Relaxed crystal structures

La2MgBi4 (P-4m2), relaxed in r2SCAN:
{"group": "P-4m2", "cell": {"a": 4.494, "c": 11.503}, "sites": [["La", "2g", 0, 0.5, 0.2632], ["Mg", "1a", 0, 0, 0], ["Bi", "1c", 0.5, 0.5, 0.5], ["Bi", "1d", 0, 0, 0.5], ["Bi", "2g", 0, 0.5, 0.8357]]}

La2MgAg (Fm-3m), relaxed in r2SCAN:
{"group": "Fm-3m", "cell": {"a": 7.8}, "sites": [["La", "8c", 0.25, 0.25, 0.25], ["Mg", "4a", 0, 0, 0], ["Ag", "4b", 0.5, 0.5, 0.5]]}

La3Mg4Ag2 (P-62m), relaxed in r2SCAN:
{"group": "P-62m", "cell": {"a": 7.907, "c": 4.538}, "sites": [["La", "3f", 0.5747, 0, 0], ["Mg", "3g", 0.2454, 0, 0.5], ["Mg", "1a", 0, 0, 0], ["Ag", "2d", "1/3", "2/3", 0.5]]}

La6Mg7Ag5 (P-62m), relaxed in r2SCAN:
{"group": "P-62m", "cell": {"a": 7.868, "c": 8.992}, "sites": [["La", "3f", 0.5886, 0, 0], ["La", "3g", 0.5664, 0, 0.5], ["Mg", "6i", 0.2393, 0, 0.241], ["Ag", "1a", 0, 0, 0], ["Mg", "1b", 0, 0, 0.5], ["Ag", "4h", "1/3", "2/3", 0.2469]]}

CaLa4MgAg4 (P4/m), relaxed in r2SCAN:
{"group": "P4/m", "cell": {"a": 8.48, "c": 4.047}, "sites": [["La", "4k", 0.1907, 0.6406, 0.5], ["Ag", "4j", 0.3648, 0.88, 0], ["Ca", "1a", 0, 0, 0], ["Mg", "1c", 0.5, 0.5, 0]]}

CaLa2Ag2 (P4/mbm), relaxed in r2SCAN:
{"group": "P4/mbm", "cell": {"a": 8.63, "c": 4.071}, "sites": [["La", "4h", 0.1621, 0.6621, 0.5], ["Ag", "4g", 0.3726, 0.8726, 0], ["Ca", "2a", 0, 0, 0]]}
